Relaxed structures from a DFT study of these cases:
- tetrakis(dimethylamido)hafnium adsorbed on a full inhibitor layer of (dimethylamino)trimethylsilane (bound by SiMe3(NMe2) + H* → SiC3H9* + C2H7N; 2.7 per nm²) on amorphous WO3 with 4.1 OH per nm² (a model of tungsten's native oxide)
- the reaction O-[C3H9Si]* + Hf(NMe2)4 → O-Hf(NMe2)3* + [C3H9Si]NMe2 (Hf(NMe2)4 = tetrakis(dimethylamido)hafnium) at a full inhibitor layer of (dimethylamino)trimethylsilane (bound by SiMe3(NMe2) + H* → SiC3H9* + C2H7N; 2.7 per nm²) on amorphous WO3 with 4.1 OH per nm² (a model of tungsten's native oxide)
- the reaction Hf(NMe2)4 → HfC8H24N4(H2)* (in which the surface's O-H bond parts, with what it took from the surface in brackets; Hf(NMe2)4 = tetrakis(dimethylamido)hafnium) at a full inhibitor layer of (dimethylamino)trimethylsilane (bound by SiMe3(NMe2) + H* → SiC3H9* + C2H7N; 2.7 per nm²) on amorphous WO3 with 4.1 OH per nm² (a model of tungsten's native oxide)
- the reaction O-H* + Hf(NMe2)4 → O-Hf(NMe2)3* + HNMe2 (Hf(NMe2)4 = tetrakis(dimethylamido)hafnium) at a full inhibitor layer of (dimethylamino)trimethylsilane (bound by SiMe3(NMe2) + H* → SiC3H9* + C2H7N; 2.7 per nm²) on amorphous WO3 with 4.1 OH per nm² (a model of tungsten's native oxide)
- tetrakis(dimethylamido)hafnium adsorbed on a full inhibitor layer of (dimethylamino)trimethylsilane (bound by SiMe3(NMe2) + H* → SiC3H9* + C2H7N; 2.7 per nm²), less one molecule per cell, on amorphous WO3 with 4.1 OH per nm² (a model of tungsten's native oxide)
- the reaction Hf(NMe2)4 → HfC8H24N4(H2)* (in which the surface's O-H bond parts, with what it took from the surface in brackets; Hf(NMe2)4 = tetrakis(dimethylamido)hafnium) at a full inhibitor layer of (dimethylamino)trimethylsilane (bound by SiMe3(NMe2) + H* → SiC3H9* + C2H7N; 2.7 per nm²), less one molecule per cell, on amorphous WO3 with 4.1 OH per nm² (a model of tungsten's native oxide)
- the reaction O-H* + Hf(NMe2)4 → O-Hf(NMe2)3* + HNMe2 (Hf(NMe2)4 = tetrakis(dimethylamido)hafnium) at a full inhibitor layer of (dimethylamino)trimethylsilane (bound by SiMe3(NMe2) + H* → SiC3H9* + C2H7N; 2.7 per nm²), less one molecule per cell, on amorphous WO3 with 4.1 OH per nm² (a model of tungsten's native oxide)
- the reaction O-[C3H9Si]* + Hf(NMe2)4 → O-Hf(NMe2)3* + [C3H9Si]NMe2 (Hf(NMe2)4 = tetrakis(dimethylamido)hafnium) at a full inhibitor layer of (dimethylamino)trimethylsilane (bound by SiMe3(NMe2) + H* → SiC3H9* + C2H7N; 2.7 per nm²), less one molecule per cell, on amorphous WO3 with 4.1 OH per nm² (a model of tungsten's native oxide)

They can include metastable forms and reference structures, such as a clean host or a free molecule. Learned potentials proposed many of the starting structures, and made any amorphous part.

A slab (C12H39HfN3O75Si2W24), relaxed in r2SCAN+rVV10 with the first 41 atoms held:
156
Lattice="13 0 0 -6.5 11.2583 0 0 0 32.5" pbc="T T F"
O 9.265 6.312 6
O 4.03 7.802 6.834
O 5.083 1.396 6.901
O 6.802 7.093 6.996
W 8.525 6.497 7.505
O 9.619 2.319 7.848
W 5.19 7.299 7.954
O -4.59 11.031 8.09
O 8.461 4.839 8.161
O -3.351 7.589 8.39
W 5.209 1.922 8.495
O -0.436 8.037 8.541
O 4.078 3.421 8.591
O 6.772 2.964 8.651
O 0 2.267 8.779
O 4.562 5.848 8.786
O 1.914 5.646 9.039
W 8.707 3.062 9.056
O 5.324 8.605 9.173
O 6.236 0.538 9.312
O -2.498 9.727 9.434
O 3.776 1.086 9.534
O 7.17 6.813 9.628
W -1.751 8.041 9.59
W 3.143 4.679 9.686
W -3.952 10.958 9.659
O -5.116 9.355 10.006
O -2.032 6.262 10.066
O 8.383 1.628 10.191
O 9.856 3.882 10.182
O 2.038 3.284 10.321
W 0.402 2.379 10.408
O 1.269 0.734 10.642
W 6.707 8.163 10.662
O -0.513 4.042 10.75
W 7.045 0.512 11.014
O 11.819 1.503 11.228
O 2.555 7.682 11.188
O 1.342 10.29 11.179
O 3.686 5.254 11.291
O -0.996 8.367 11.286
O 5.69 9.838 11.319
W -1.938 4.926 11.458
O 5.272 7.295 11.639
O 5.361 0.184 11.73
O -3.513 10.391 11.773
O 9.232 5.753 11.999
O 7.745 7.885 12.196
W 5.133 11.239 12.228
O -1.014 6.111 12.449
W 3.581 7.045 12.369
O 7.242 1.647 12.509
O 3.226 1.689 12.627
O 3.48 10.972 12.697
O 10.598 3.751 12.767
W 3.877 0.148 12.929
O 0.643 2.859 12.892
W -0.736 8.147 13.174
W 8.745 6.786 13.359
O -2.718 7.686 13.436
O 0.991 8.657 13.377
O 2.367 6.024 13.499
O 3.591 8.448 13.571
O -1.382 9.694 13.647
O 6.14 11.202 13.687
O 7.22 5.865 13.988
O 4.64 5.869 14.114
O 5.29 0.924 14.217
W 6.791 1.891 14.337
O 6.082 3.489 14.269
O 8.605 2.813 14.426
W 2.359 9.75 14.432
O 1.412 11.252 14.434
O -3.724 10.91 14.511
O 10.976 1.76 14.583
W 0.701 3.29 14.57
O 9.64 5.444 14.624
W 10.135 3.68 14.746
O 2.596 3.521 14.78
O -0.927 4.104 14.789
O -0.599 7.162 14.844
O 8.17 8.213 14.832
H -1.399 6.64 15.016
W 3.091 5.32 15.12
O 3.982 10.477 15.295
W 6.116 5.416 15.427
H 0.495 5.871 15.383
O 0.422 1.805 15.513
O 1.1 5.104 15.545
W 11.751 0.495 15.603
W -4.673 9.811 15.601
O 1.859 9.02 15.878
O 4.498 4.597 16.135
O 6.707 10.504 16.129
H 3.808 1.305 16.227
O 6.893 1.796 16.242
O 6.152 6.876 16.299
O 2.957 6.661 16.354
H 7.296 3.473 16.546
O 10.19 3.456 16.516
O 7.234 4.455 16.56
H -0.666 10.167 16.67
O -3.753 9.585 17.014
O 11.281 1.085 17.177
C 4.14 1.573 17.231
H 5.072 8.615 17.29
H 3.917 2.628 17.39
Si 5.942 1.207 17.512
H -2.219 5.732 17.509
C -0.291 10.636 17.585
H 3.658 9.623 17.651
H 0.761 10.37 17.673
H 3.562 0.978 17.945
H 9.107 6.178 17.863
H 0.67 7.53 17.889
C 4.212 8.735 17.946
Si 3.137 7.227 17.95
H 1.481 2.142 18.193
H 1.209 4.657 18.186
C -2.943 5.864 18.319
H -0.836 10.195 18.424
Hf 10.768 2.91 18.458
H 5.016 5.735 18.587
C 1.451 7.61 18.647
H 9.116 0.117 18.687
N -0.247 3.232 18.732
H 3.473 4.901 18.825
H -0.31 5.324 18.79
H 0.167 1.169 18.866
C 0.676 2.132 18.941
H 6.208 3.204 18.916
C 0.399 4.507 18.915
C 3.98 5.865 18.905
H -2.585 6.691 18.95
C 6.516 2.158 19.007
H 1.435 8.64 19.011
H 4.587 8.89 18.962
H 7.599 2.142 19.144
N 9.896 4.641 19.089
H 1.199 6.958 19.483
C 9.397 0.314 19.724
H 7.958 5.153 19.743
N 10.092 1.571 19.83
H 6.059 1.76 19.917
H 1.148 2.19 19.934
H 0.846 4.596 19.918
H 3.988 6.147 19.963
C 8.931 4.838 20.15
H 3.524 10.736 20.066
H 8.476 0.301 20.327
H 8.777 3.917 20.712
H 9.259 5.622 20.848
C 10.534 1.839 21.186
H 11.101 2.777 21.234
H 11.186 1.038 21.564
H 9.687 1.936 21.881
